Relaxed structures from a DFT study of these cases:
- MoO2Cl2 adsorbed on a full inhibitor layer of butylphosphonic acid (bound by BuPO3H2 → PC4H10O3* + ½ H2; 5.9 per nm²) on bare Mo(110)
- the reaction [C4H9O3P]H* + MoO2Cl2 → [C4H9O3P]MoOCl2(OH)* at a full inhibitor layer of butylphosphonic acid (bound by BuPO3H2 → PC4H10O3* + ½ H2; 5.9 per nm²) on bare Mo(110)
- the reaction MoO2Cl2 → MoOCl2* + O* at a full inhibitor layer of butylphosphonic acid (bound by BuPO3H2 → PC4H10O3* + ½ H2; 5.9 per nm²) on bare Mo(110)
- the reaction MoO2Cl2 → MoO2Cl* + Cl* at a full inhibitor layer of butylphosphonic acid (bound by BuPO3H2 → PC4H10O3* + ½ H2; 5.9 per nm²) on bare Mo(110)
- MoO2Cl2 adsorbed on a full inhibitor layer of butylphosphonic acid (bound by BuPO3H2 → PC4H10O3* + ½ H2; 5.9 per nm²), less one molecule per cell, on bare Mo(110)
- the reaction MoO2Cl2 → MoO2Cl* + Cl* at a full inhibitor layer of butylphosphonic acid (bound by BuPO3H2 → PC4H10O3* + ½ H2; 5.9 per nm²), less one molecule per cell, on bare Mo(110)
- the reaction [C4H9O3P]H* + MoO2Cl2 → [C4H9O3P]MoO2Cl* + HCl at a full inhibitor layer of butylphosphonic acid (bound by BuPO3H2 → PC4H10O3* + ½ H2; 5.9 per nm²), less one molecule per cell, on bare Mo(110)

They can include metastable forms and reference structures, such as a clean host or a free molecule. Learned potentials proposed many of the starting structures, and made any amorphous part.

A slab (C32Cl2H80Mo89O26P8), relaxed in r2SCAN+rVV10 with the first 44 atoms held:
237
Lattice="12.9631 0 0 -6.1003 11.8623 0 0 0 32.5" pbc="T T F"
Mo 6.482 0 6
Mo 9.15 0.539 6
Mo 11.819 1.078 6
Mo 1.525 1.618 6
Mo 4.194 2.157 6
Mo 6.863 2.696 6
Mo 9.532 3.235 6
Mo -0.762 3.774 6
Mo 1.906 4.314 6
Mo 4.575 4.853 6
Mo 7.244 5.392 6
Mo -3.05 5.931 6
Mo -0.381 6.47 6
Mo 2.288 7.01 6
Mo 4.957 7.549 6
Mo 7.625 8.088 6
Mo -2.669 8.627 6
Mo 0 9.166 6
Mo 2.669 9.706 6
Mo 5.338 10.245 6
Mo -4.957 10.784 6
Mo -2.288 11.323 6
Mo 0 0 8.223
Mo 2.669 0.539 8.223
Mo 5.338 1.078 8.223
Mo 8.007 1.618 8.223
Mo 10.676 2.157 8.223
Mo 0.381 2.696 8.223
Mo 3.05 3.235 8.223
Mo 5.719 3.774 8.223
Mo 8.388 4.314 8.223
Mo -1.906 4.853 8.223
Mo 0.763 5.392 8.223
Mo 3.431 5.931 8.223
Mo 6.1 6.47 8.223
Mo 8.769 7.01 8.223
Mo -1.525 7.549 8.223
Mo 1.144 8.088 8.223
Mo 3.813 8.627 8.223
Mo 6.482 9.166 8.223
Mo -3.813 9.706 8.223
Mo -1.144 10.245 8.223
Mo 1.525 10.784 8.223
Mo 4.194 11.323 8.223
Mo -0.761 3.76 10.449
Mo 4.568 4.849 10.45
Mo -0.39 6.464 10.443
Mo 2.289 7 10.427
Mo 7.618 8.084 10.417
Mo -2.67 8.615 10.433
Mo 0.004 9.156 10.45
Mo 5.343 10.25 10.44
Mo -2.286 11.333 10.438
Mo 6.504 0.02 10.461
Mo 9.155 0.54 10.508
Mo 11.819 1.085 10.461
Mo 1.531 1.612 10.477
Mo 4.207 2.17 10.455
Mo 6.885 2.719 10.489
Mo 9.517 3.221 10.491
Mo 1.896 4.299 10.471
Mo 7.231 5.368 10.471
Mo 9.909 5.918 10.457
Mo 4.949 7.548 10.456
Mo 2.675 9.726 10.463
Mo -4.956 10.787 10.456
Mo 8.782 7.022 12.499
Mo 1.151 8.078 12.545
Mo -1.105 10.239 12.488
Mo 2.784 0.535 12.613
Mo 5.304 1.11 12.562
Mo 3.031 3.244 12.647
Mo 5.677 3.824 12.644
Mo -1.918 4.876 12.568
Mo 0.735 5.417 12.598
Mo 3.458 5.91 12.583
Mo 6.022 6.494 12.577
Mo 3.798 8.619 12.587
Mo 6.566 9.126 12.566
Mo -3.892 9.697 12.559
Mo 4.279 11.324 12.648
Mo 6.835 11.799 12.641
Mo 7.985 1.606 12.74
Mo 10.723 2.207 12.668
Mo 0.412 2.658 12.66
Mo 8.401 4.322 12.742
Mo -1.557 7.542 12.69
Mo 1.456 10.777 12.71
O 6.406 7.888 14.388
O -1.375 8.957 14.408
O -3.495 10.953 14.358
O 7.889 0.055 14.496
O 8.02 2.982 14.505
O 3.189 4.852 14.512
O 8.547 5.883 14.466
O -1.918 6.141 14.512
O 1.131 9.137 14.528
O 10.87 2.523 14.817
O 0.417 2.555 14.841
O 5.872 4.212 14.78
O 0.767 5.469 14.812
O 3.988 8.481 14.81
O 4.223 11.377 14.79
O 7.037 11.477 14.857
H 5.449 1.359 14.968
H -2.772 8.468 15.119
H -0.496 11.334 15.117
P -3.223 6.362 15.309
H 2.985 7.52 15.35
P -0.167 9.258 15.326
P 5.364 8.277 15.449
P -4.508 11.432 15.425
H 1.446 1.7 15.452
P 6.82 3.241 15.48
P 2.144 5.433 15.477
P 2.953 11.781 15.515
H -0.317 4.814 15.632
O -3.391 7.894 15.637
H 5.968 10.36 15.649
H 9.652 1.96 15.655
P -0.854 2.746 15.689
O 2.017 0.99 15.917
C 5.893 1.761 15.899
O -0.418 10.707 15.873
O 2.516 6.863 15.963
O 9.164 1.299 16.226
H 4.985 6.117 16.228
O 5.808 9.56 16.22
H 6.588 1.028 16.292
O -0.821 4.195 16.258
H 3.892 2.378 16.384
H -0.373 7.247 16.526
H -4.722 9.402 16.593
H 2.643 9.684 16.568
C 5.381 7.017 16.713
O 7.333 3.765 16.844
C -0.106 8.27 16.81
H 12.316 0.712 16.884
C 4.787 2.053 16.915
H 1.796 3.546 16.923
H 9.769 4.597 16.905
C 9.866 5.679 16.949
H 6.447 6.822 16.882
H -3.234 10.246 16.947
C -4.317 10.379 16.85
C 2.556 10.72 16.902
C 2.201 4.552 17.042
H 0.957 8.231 17.058
H 1.507 10.921 17.133
C 12.005 1.723 17.153
H 3.277 4.427 17.219
H -2.05 5.864 17.204
H 3.852 0.156 17.296
H 10.936 1.673 17.352
H 5.09 2.889 17.548
C 4.456 0.881 17.838
H 3.853 8.085 17.845
H 8.797 7.333 17.873
H -1.956 8.512 17.92
H 8.016 5.779 18.045
C 4.664 7.377 18.03
C -0.901 8.787 18.016
H -0.863 9.879 18.046
H 4.402 10.607 18.041
H 5.38 0.378 18.124
H 5.775 4.908 18.105
C 8.99 6.272 18.056
H 6.975 10.811 18.137
H 0.479 5.238 18.152
C 1.569 5.289 18.229
H 1.839 6.347 18.185
C -4.897 10.889 18.164
C 3.391 11.01 18.155
H 1.447 0.081 18.305
H 9.588 0.226 18.282
H 0.801 2.128 18.354
C -0.285 2.243 18.421
O 9.582 3.079 18.395
H 4.164 6.483 18.414
O 7.339 1.353 18.512
H -0.491 3.311 18.52
Mo 7.91 2.936 18.714
H 2.831 1.909 18.84
H 5.834 8.973 18.884
C 3.734 1.348 19.092
H 6.552 7.393 19.068
C 5.598 7.928 19.108
H -4.539 9.018 19.131
Cl 5.968 4.556 19.343
H -0.392 7.152 19.323
C -0.321 8.243 19.316
H 0.749 8.47 19.336
C -4.346 10.076 19.327
H -3.257 10.186 19.34
C 9.673 6.107 19.419
H -2.365 6.688 19.393
H 2.717 9.357 19.365
C 2.731 10.452 19.41
H 1.685 10.778 19.425
H 9.981 5.064 19.54
H 12.302 0.455 19.569
H 1.738 3.674 19.646
C 2.024 4.724 19.57
H 3.12 4.739 19.608
H 3.442 0.512 19.731
C 12.146 1.533 19.662
H 11.065 1.689 19.703
H 4.375 2.005 19.686
C 5.021 7.799 20.511
C 8.844 6.535 20.622
H 8.535 7.58 20.556
H 4.061 8.308 20.602
H -2.045 8.585 20.598
C -0.98 8.823 20.558
H -0.882 9.912 20.576
H 7.946 5.928 20.733
H 1.777 6.54 20.735
H 6.96 10.328 20.706
C -4.918 10.462 20.681
H 4.486 10.69 20.669
C 3.419 10.928 20.681
H 9.42 0.149 20.782
H 0.373 5.471 20.763
C 1.466 5.492 20.759
H 4.861 6.75 20.771
H 0.901 1.919 20.943
C -0.187 2.04 20.95
H -4.713 11.509 20.912
Cl 8.13 2.919 21.067
H -0.4 3.102 21.094
H 5.693 8.225 21.258
H 9.421 6.417 21.541
H -0.518 8.432 21.467
H -4.489 9.855 21.481
H 2.985 10.469 21.571
H 1.807 5.061 21.701
H -0.576 1.504 21.817

A slab (C32Cl2H80Mo89O26P8, net moment 1 μB), relaxed in r2SCAN+rVV10 with the first 44 atoms held:
237
Lattice="12.9631 0 0 -6.1003 11.8623 0 0 0 32.5" pbc="T T F"
Mo 6.482 0 6
Mo 9.15 0.539 6
Mo 11.819 1.078 6
Mo 1.525 1.618 6
Mo 4.194 2.157 6
Mo 6.863 2.696 6
Mo 9.532 3.235 6
Mo -0.762 3.774 6
Mo 1.906 4.314 6
Mo 4.575 4.853 6
Mo 7.244 5.392 6
Mo -3.05 5.931 6
Mo -0.381 6.47 6
Mo 2.288 7.01 6
Mo 4.957 7.549 6
Mo 7.625 8.088 6
Mo -2.669 8.627 6
Mo 0 9.166 6
Mo 2.669 9.706 6
Mo 5.338 10.245 6
Mo -4.957 10.784 6
Mo -2.288 11.323 6
Mo 0 0 8.223
Mo 2.669 0.539 8.223
Mo 5.338 1.078 8.223
Mo 8.007 1.618 8.223
Mo 10.676 2.157 8.223
Mo 0.381 2.696 8.223
Mo 3.05 3.235 8.223
Mo 5.719 3.774 8.223
Mo 8.388 4.314 8.223
Mo -1.906 4.853 8.223
Mo 0.763 5.392 8.223
Mo 3.431 5.931 8.223
Mo 6.1 6.47 8.223
Mo 8.769 7.01 8.223
Mo -1.525 7.549 8.223
Mo 1.144 8.088 8.223
Mo 3.813 8.627 8.223
Mo 6.482 9.166 8.223
Mo -3.813 9.706 8.223
Mo -1.144 10.245 8.223
Mo 1.525 10.784 8.223
Mo 4.194 11.323 8.223
Mo 4.2 2.164 10.442
Mo -0.761 3.76 10.449
Mo 4.564 4.849 10.44
Mo -0.389 6.465 10.445
Mo 2.29 7.002 10.427
Mo 7.62 8.085 10.419
Mo -2.668 8.617 10.436
Mo 5.344 10.253 10.442
Mo -2.289 11.33 10.437
Mo 6.504 0.018 10.459
Mo 9.155 0.541 10.516
Mo 11.819 1.085 10.466
Mo 1.528 1.609 10.48
Mo 6.885 2.716 10.475
Mo 9.52 3.223 10.492
Mo 1.892 4.298 10.471
Mo 7.234 5.37 10.467
Mo 9.912 5.923 10.457
Mo 4.95 7.552 10.455
Mo 0.005 9.157 10.456
Mo 2.676 9.728 10.469
Mo -4.956 10.79 10.457
Mo 5.303 1.101 12.548
Mo 8.791 7.026 12.507
Mo 1.154 8.08 12.549
Mo -1.105 10.243 12.498
Mo 2.79 0.54 12.617
Mo 3.023 3.241 12.645
Mo 5.662 3.802 12.591
Mo -1.914 4.879 12.574
Mo 0.731 5.416 12.599
Mo 3.461 5.915 12.571
Mo 6.023 6.492 12.57
Mo 3.803 8.619 12.594
Mo 6.571 9.132 12.563
Mo -3.89 9.696 12.566
Mo 7.968 1.606 12.741
Mo 10.723 2.212 12.675
Mo 0.409 2.655 12.671
Mo 8.409 4.333 12.722
Mo -1.557 7.543 12.703
Mo 1.457 10.782 12.728
Mo 4.281 11.329 12.664
Mo 6.833 11.793 12.657
O -3.487 10.962 14.346
O 6.425 7.883 14.351
O -1.365 8.962 14.422
O 7.887 0.079 14.51
O 8.012 3.03 14.497
O 3.187 4.852 14.478
O 8.558 5.87 14.461
O -1.915 6.111 14.517
O 1.136 9.164 14.514
O 5.782 4.181 14.68
O 0.403 2.531 14.845
O 10.858 2.538 14.823
O 0.777 5.468 14.799
O 4.026 8.472 14.813
O 4.219 11.398 14.801
O -5.906 11.485 14.876
H -0.442 11.353 15.125
H 5.618 1.325 15.186
H -2.759 8.42 15.15
P -3.215 6.311 15.336
H 3.027 7.524 15.333
P -0.153 9.272 15.336
P 6.796 3.324 15.416
P -4.483 11.44 15.437
H 1.471 1.703 15.469
P 2.158 5.436 15.464
P 5.403 8.241 15.451
P 2.95 11.796 15.536
H -0.295 4.813 15.621
H 9.625 1.98 15.694
P -0.863 2.748 15.699
O -3.367 7.843 15.675
H 6.012 10.325 15.659
O 2.057 0.999 15.916
O 2.526 6.87 15.928
O -0.394 10.725 15.882
C 6.003 1.866 16.066
H 5.077 6.047 16.094
O 5.863 9.518 16.221
O 9.149 1.311 16.26
O -0.797 4.2 16.252
H 6.765 1.253 16.545
H 3.973 2.442 16.457
H -0.359 7.26 16.532
O 7.387 4.109 16.64
C 5.475 6.914 16.634
H -4.627 9.397 16.594
H 2.66 9.684 16.562
H 6.548 6.714 16.735
C -0.076 8.28 16.814
H 12.158 0.722 16.932
H 1.831 3.553 16.914
H -3.169 10.3 16.944
C -4.258 10.388 16.853
C 2.583 10.714 16.914
C 4.859 2.17 17.033
H 9.734 4.536 16.962
C 2.238 4.559 17.023
C 9.874 5.616 16.981
H 0.991 8.23 17.044
C 11.957 1.766 17.185
H 3.315 4.441 17.183
H -2.031 5.777 17.205
H 1.544 10.909 17.198
H 4.049 0.21 17.373
H 10.894 1.826 17.432
H 6.919 4.043 17.499
H 5.107 3.027 17.665
H 8.941 7.331 17.934
H 3.854 7.562 17.93
H 4.511 10.691 17.912
C 4.552 0.988 17.951
C 4.831 7.08 18.016
H -1.904 8.53 17.959
C -0.846 8.802 18.035
H 8.056 5.828 18.143
C 9.056 6.258 18.108
H -0.802 9.894 18.067
C 3.478 10.977 18.133
H 0.541 5.254 18.173
C 1.634 5.298 18.224
H 1.911 6.353 18.176
H 7.025 10.747 18.152
C -4.851 10.869 18.173
H 1.455 0.069 18.316
H 9.577 0.184 18.35
H 5.491 0.564 18.313
H 0.838 2.112 18.28
C -0.239 2.244 18.417
H 4.635 6.073 18.398
H -0.416 3.315 18.548
H 2.761 1.842 18.816
O 9.356 2.819 18.82
H 5.707 8.884 18.822
H 6.726 7.464 18.953
C 5.692 7.811 19.042
C 3.706 1.402 19.142
H -4.417 9.01 19.135
H 3.058 9.154 19.207
H -0.314 7.161 19.327
C -0.245 8.252 19.324
H 0.825 8.483 19.33
C -4.26 10.074 19.329
H -3.175 10.225 19.332
C 9.758 6.027 19.45
H -2.237 6.536 19.418
C 2.976 10.236 19.365
H 9.976 4.961 19.55
H 1.914 10.465 19.495
H 12.429 0.444 19.569
O 7.297 0.906 19.575
H 1.83 3.678 19.631
Cl 6.371 4.139 19.62
C 2.121 4.727 19.552
H 3.217 4.737 19.564
C -0.708 1.518 19.674
H 4.226 2.15 19.745
H 3.476 0.554 19.79
H 11.174 1.648 19.754
Mo 8.013 2.443 19.818
C 5.211 7.561 20.466
H 4.798 10.478 20.524
H 8.753 7.572 20.612
H 4.169 7.858 20.595
H -1.957 8.584 20.618
C -0.893 8.828 20.573
H -0.795 9.917 20.594
C 3.723 10.646 20.624
H 1.896 6.543 20.719
H 5.29 6.501 20.714
C 8.972 6.504 20.663
H 7.056 10.25 20.727
C -4.831 10.437 20.689
H 0.496 5.47 20.786
C 1.589 5.494 20.753
H 8.023 5.973 20.755
H 3.57 11.708 20.831
H 1.041 1.923 20.907
C -0.047 2.031 20.944
H -4.67 11.491 20.919
H -0.272 3.09 21.098
H 5.805 8.117 21.193
H -0.424 8.433 21.475
H -4.365 9.849 21.482
H 3.379 10.089 21.497
H 9.535 6.324 21.58
H 1.957 5.067 21.686
H -0.407 1.488 21.82
Cl 8.53 2.868 22.032

A slab (C32ClH79Mo89O26P8), relaxed in r2SCAN+rVV10 with the first 44 atoms held:
235
Lattice="12.9631 0 0 -6.1003 11.8623 0 0 0 32.5" pbc="T T F"
Mo 6.482 0 6
Mo 9.15 0.539 6
Mo 11.819 1.078 6
Mo 1.525 1.618 6
Mo 4.194 2.157 6
Mo 6.863 2.696 6
Mo 9.532 3.235 6
Mo -0.762 3.774 6
Mo 1.906 4.314 6
Mo 4.575 4.853 6
Mo 7.244 5.392 6
Mo -3.05 5.931 6
Mo -0.381 6.47 6
Mo 2.288 7.01 6
Mo 4.957 7.549 6
Mo 7.625 8.088 6
Mo -2.669 8.627 6
Mo 0 9.166 6
Mo 2.669 9.706 6
Mo 5.338 10.245 6
Mo -4.957 10.784 6
Mo -2.288 11.323 6
Mo 0 0 8.223
Mo 2.669 0.539 8.223
Mo 5.338 1.078 8.223
Mo 8.007 1.618 8.223
Mo 10.676 2.157 8.223
Mo 0.381 2.696 8.223
Mo 3.05 3.235 8.223
Mo 5.719 3.774 8.223
Mo 8.388 4.314 8.223
Mo -1.906 4.853 8.223
Mo 0.763 5.392 8.223
Mo 3.431 5.931 8.223
Mo 6.1 6.47 8.223
Mo 8.769 7.01 8.223
Mo -1.525 7.549 8.223
Mo 1.144 8.088 8.223
Mo 3.813 8.627 8.223
Mo 6.482 9.166 8.223
Mo -3.813 9.706 8.223
Mo -1.144 10.245 8.223
Mo 1.525 10.784 8.223
Mo 4.194 11.323 8.223
Mo 4.202 2.166 10.449
Mo -0.761 3.76 10.449
Mo 4.566 4.85 10.445
Mo -0.389 6.464 10.444
Mo 2.29 7.002 10.429
Mo 7.619 8.085 10.419
Mo -2.669 8.616 10.434
Mo 5.342 10.252 10.443
Mo -2.288 11.332 10.438
Mo 6.502 0.016 10.459
Mo 9.154 0.538 10.512
Mo 11.818 1.084 10.466
Mo 1.528 1.611 10.479
Mo 6.882 2.715 10.48
Mo 9.519 3.221 10.491
Mo 1.895 4.298 10.472
Mo 7.235 5.369 10.467
Mo 9.911 5.921 10.455
Mo 4.949 7.552 10.457
Mo 0.005 9.157 10.456
Mo 2.676 9.726 10.468
Mo -4.957 10.789 10.456
Mo 8.787 7.022 12.501
Mo 1.153 8.078 12.548
Mo -1.107 10.238 12.493
Mo 2.783 0.538 12.613
Mo 5.302 1.104 12.559
Mo 3.028 3.244 12.646
Mo 5.669 3.819 12.608
Mo -1.916 4.876 12.571
Mo 0.734 5.416 12.6
Mo 3.46 5.914 12.577
Mo 6.024 6.495 12.574
Mo 3.803 8.622 12.597
Mo 6.569 9.133 12.565
Mo -3.889 9.698 12.561
Mo 7.971 1.593 12.726
Mo 10.721 2.213 12.671
Mo 0.406 2.657 12.665
Mo 8.407 4.327 12.72
Mo -1.558 7.54 12.696
Mo 1.461 10.779 12.726
Mo 4.274 11.331 12.663
Mo 6.832 11.796 12.652
O 6.424 7.887 14.359
O -1.37 8.95 14.419
O -3.488 10.963 14.351
O 7.886 0.072 14.526
O 7.999 2.969 14.459
O 3.195 4.853 14.495
O 8.548 5.866 14.461
O -1.918 6.113 14.517
O 1.135 9.153 14.522
O 5.864 4.239 14.733
O 0.393 2.536 14.846
O 10.843 2.536 14.846
O 0.776 5.457 14.81
O 4.021 8.473 14.822
O 4.227 11.438 14.827
O 7.046 11.472 14.873
H 5.329 1.391 14.998
H -2.763 8.43 15.14
H -0.502 11.33 15.11
P -3.223 6.324 15.318
H 3.021 7.525 15.34
P -0.159 9.261 15.332
P 6.79 3.243 15.411
P -4.495 11.435 15.43
H 1.448 1.7 15.461
P 2.158 5.436 15.47
P 5.398 8.234 15.456
P 2.946 11.806 15.547
H -0.293 4.813 15.637
H 9.649 1.983 15.693
P -0.867 2.751 15.703
O -3.375 7.854 15.663
H 6.003 10.315 15.669
O 2.031 0.997 15.916
C 5.846 1.792 15.89
O 2.517 6.873 15.936
O -0.412 10.713 15.874
H 5.068 6.034 16.086
H 6.544 1.037 16.241
O 5.854 9.51 16.235
O 9.129 1.343 16.275
O -0.805 4.2 16.267
H 3.908 2.488 16.489
H -0.371 7.255 16.538
H 2.645 9.695 16.55
C 5.467 6.897 16.63
H -4.662 9.395 16.582
H 6.538 6.685 16.729
O 7.36 3.761 16.758
C -0.082 8.274 16.815
C -4.274 10.378 16.844
H 12.209 0.715 16.916
H 1.831 3.556 16.924
H 9.755 4.546 16.909
H -3.187 10.266 16.93
C 2.581 10.72 16.919
C 4.81 2.115 16.975
C 2.238 4.562 17.034
C 9.85 5.628 16.958
H 0.985 8.219 17.043
C 11.98 1.749 17.183
H 3.315 4.446 17.196
H -2.065 5.811 17.212
H 1.546 10.926 17.207
H 3.865 0.215 17.295
H 10.919 1.773 17.43
H 5.168 2.93 17.615
H 8.743 7.274 17.847
C 4.465 0.922 17.864
H 3.848 7.535 17.934
H 4.497 10.591 17.927
C 4.825 7.051 18.014
H -1.91 8.553 17.951
C -0.848 8.806 18.033
H 5.385 0.409 18.147
H 8.024 5.7 18.124
C 8.977 6.229 18.068
H -0.788 9.897 18.064
C 3.486 10.95 18.136
H 0.537 5.255 18.179
C 1.63 5.298 18.233
H 1.907 6.354 18.187
H 7.022 10.753 18.152
C -4.853 10.861 18.168
H 1.467 0.057 18.317
H 9.656 0.155 18.343
H 0.85 2.097 18.288
C -0.227 2.233 18.418
Mo 7.852 2.758 18.438
H 4.633 6.039 18.386
H -0.403 3.304 18.544
O 7.381 1.147 18.72
O 9.495 3.052 18.803
H 5.73 8.84 18.827
H 2.812 1.894 18.873
H 6.71 7.394 18.977
C 5.686 7.768 19.049
C 3.733 1.362 19.122
H -4.423 8.989 19.105
H 2.957 9.18 19.248
H -2.355 6.78 19.327
H -0.353 7.159 19.333
C -0.261 8.248 19.325
H 0.813 8.456 19.333
C -4.266 10.051 19.315
H -3.181 10.2 19.323
C 9.722 6.146 19.405
C 2.926 10.268 19.378
H 10.085 5.123 19.534
H 1.873 10.549 19.48
H 12.403 0.435 19.563
H 1.82 3.678 19.638
C 2.112 4.726 19.561
H 3.209 4.736 19.577
C -0.706 1.512 19.675
H 4.353 2.039 19.714
H 3.468 0.512 19.754
H 11.18 1.671 19.764
Cl 6.478 4.014 19.802
C 5.176 7.532 20.464
C 8.914 6.551 20.63
H 8.55 7.578 20.564
H 4.144 7.867 20.581
H -1.965 8.613 20.625
C -0.898 8.84 20.573
H -0.788 9.928 20.586
H 4.74 10.449 20.558
C 3.674 10.674 20.639
H 1.886 6.54 20.731
H 5.21 6.467 20.708
H 7.043 10.221 20.707
C -4.842 10.398 20.678
H 0.483 5.471 20.788
C 1.576 5.492 20.761
H 8.05 5.902 20.767
H 3.572 11.748 20.809
H 1.07 1.874 20.88
C -0.015 2.002 20.938
H -4.673 11.448 20.923
H -0.213 3.063 21.104
H 5.781 8.061 21.203
H 9.529 6.48 21.53
H -0.43 8.445 21.477
H -4.386 9.795 21.467
H 3.292 10.154 21.52
H 1.939 5.063 21.697
H -0.366 1.456 21.816
